Relaxed structures from a DFT study of N on O's site in amorphous In-Ga oxide (In:Ga = 3:1)

They can include metastable forms and reference structures, such as a clean host or a free molecule. Learned potentials proposed many of the starting structures, and made any amorphous part.

A periodic cell (Ga18In54NO107, charge -1), relaxed in HSE06:
180
Lattice="13.2457 0 0 0 13.2457 0 0 0 13.2457" pbc="T T T"
O 8.191 6.915 0.002
O 5.545 11.852 0.024
O 10.038 4.943 0.085
In 3.673 8.292 0.075
O 1.873 11.348 0.319
In 13.054 11.367 0.297
O 6.493 1.206 0.382
Ga 7.218 8.434 0.373
O 3.503 0.25 0.508
In 12.874 1.704 0.645
In 12.066 4.975 0.596
O 11.474 10.018 0.742
O 6.491 3.796 0.979
O 3.491 6.204 0.951
O 3.685 3.285 1.109
In 8.129 5.155 1.066
O 11.89 13.142 1.09
In 9.742 0.406 1.194
O 9.04 2.43 1.406
O 1.024 5.141 1.522
In 12.232 8.182 1.708
In 5.282 13.141 1.676
In 9.372 10.124 1.792
O 8.602 12.08 1.844
O 1.202 1.219 1.898
O 1.021 8.474 1.942
Ga 7.229 2.312 1.96
O 12.207 3.321 1.964
O 3.965 8.863 2.019
In 2.132 12.559 1.985
In 4.818 4.919 2.08
O 7.441 9.036 2.079
O 11.824 6.188 2.317
O 6.627 6.011 2.442
In 2.06 6.814 2.612
O 0.299 11.512 2.558
In 2.871 2.296 2.689
O 10.351 8.398 2.766
O 9.386 4.926 2.941
O 6.658 0.862 3.042
O 5.653 11.556 2.997
Ga 0.193 4.363 3.145
Ga 4.467 10.184 3.12
O 3.583 0.434 3.211
O 10.4 0.876 3.241
In 10.39 2.991 3.221
In 11.925 12.651 3.226
Ga 10.334 6.511 3.416
O 10.65 11.022 3.473
O 3.659 5.963 3.643
O 2.902 11.15 3.556
O 7.187 3.281 3.674
O 4.368 3.422 3.706
In 1.103 9.888 3.692
In 7.559 12.195 3.677
O 1.576 3.247 3.946
In 7.039 8.423 3.968
O 0.858 5.829 4.109
O 12.645 8.649 4.138
In 7.551 5.255 4.168
O 8.687 7.125 4.33
Ga 11.016 9.437 4.276
O 12.295 3.526 4.417
O 7.89 10.273 4.532
In 5.705 2.207 4.74
O 5.13 9.305 4.682
O 2.133 8.431 4.813
O 12.537 0.361 4.976
In 4 7.46 5.083
In 3.397 12.674 5.083
In 2.999 4.391 5.174
O 11.116 6.258 5.191
O 6.086 6.838 5.198
O 9.864 2.857 5.313
In 0.447 2.118 5.41
O 5.29 0.263 5.493
In 0.04 6.991 5.543
O 0.816 10.87 5.644
O 8.517 12.807 5.58
O 10.254 9.203 5.891
In 10.465 0.867 5.971
O 1.955 0.661 6.062
In 11.532 4.244 6.146
O 8.102 5.29 6.242
O 2.919 6.098 6.288
In 9.531 7.237 6.278
In 8.751 10.684 6.343
O 4.365 3.184 6.386
O 6.832 2.383 6.588
O 3.43 11.218 6.636
In 0.079 12.48 6.629
O 1.61 3.419 6.651
In 1.964 9.493 6.748
In 6.868 0.158 6.796
In 5.166 10.045 6.808
O 12.139 2.158 6.94
Ga 6.763 6.444 6.9
In 8.668 3.342 7.047
O 11.203 12.34 6.95
O 0.281 8.317 7.072
O 3.896 8.434 7.104
O 12.968 5.417 7.213
O 6.796 11.166 7.258
O 7.735 7.937 7.36
In 3.008 2.001 7.603
Ga 5.801 3.624 7.724
O 9.432 1.483 7.78
O 5.486 5.52 7.793
O 10.392 4.282 7.861
In 3.634 6.527 8.155
O 10.394 7.399 8.183
Ga 0.994 4.201 8.258
O 9.402 10.331 8.272
O 4.068 0.411 8.447
In 12.048 8.653 8.423
O 0.948 12.512 8.515
Ga 10.691 11.6 8.569
O 7.494 3.902 8.719
In 3.062 11.915 8.693
O 6.836 0.176 8.81
In 11.22 2.37 8.856
O 4.836 2.797 9.006
In 11.513 5.691 9.015
O 4.726 10.478 9.017
O 12.163 10.57 9.03
O 2.356 5.234 9.095
O 2.099 9.857 9.086
In 8.681 8.396 9.272
N 1.827 2.582 9.378
O 12.698 3.994 9.445
In 6.502 11.45 9.582
O 10.114 12.87 9.724
In 8.499 0.975 9.831
O 12.71 7.232 9.759
Ga 5.179 1.111 9.882
O 4.34 7.565 9.851
Ga 3.682 9.267 10.012
Ga 8.358 4.697 10.133
O 7.706 6.592 10.149
In 0.998 0.764 10.173
O 12.203 1.184 10.236
O 9.615 2.691 10.232
In 3.475 3.84 10.3
O 7.546 9.809 10.333
In 0.578 10.958 10.281
O 10.082 5.364 10.5
O 2.262 12.291 10.691
O 5.102 12.675 10.822
O 10.077 8.511 10.928
O 6.786 1.513 10.985
In 5.861 6.701 11.052
In 0.328 3.524 11.256
O 5.118 4.815 11.293
O 7.793 12.309 11.266
Ga 11.161 13.057 11.266
O 4.322 2.115 11.426
In 0.186 7.469 11.638
Ga 8.636 10.699 11.588
O 13.074 9.572 11.693
O 10.417 11.149 11.703
O 12.839 12.322 11.653
O 3.574 9.757 11.763
O 7.959 4.089 11.877
In 9.838 6.727 12.029
O 2.277 4.055 12.055
Ga 11.21 9.489 12.101
O 0.997 1.657 12.225
In 6.111 3.119 12.214
O 0.08 5.441 12.245
Ga 6.424 13.151 12.202
In 9.85 3.034 12.279
In 3.605 11.813 12.31
O 10.062 0.856 12.423
O 2.077 7.249 12.377
O 11.957 3.098 12.586
O 5.691 7.958 12.706
In 2.908 2.067 12.896
O 11.638 7.591 12.919
O 8.51 9.703 13.117
Ga 2.033 5.512 13.155
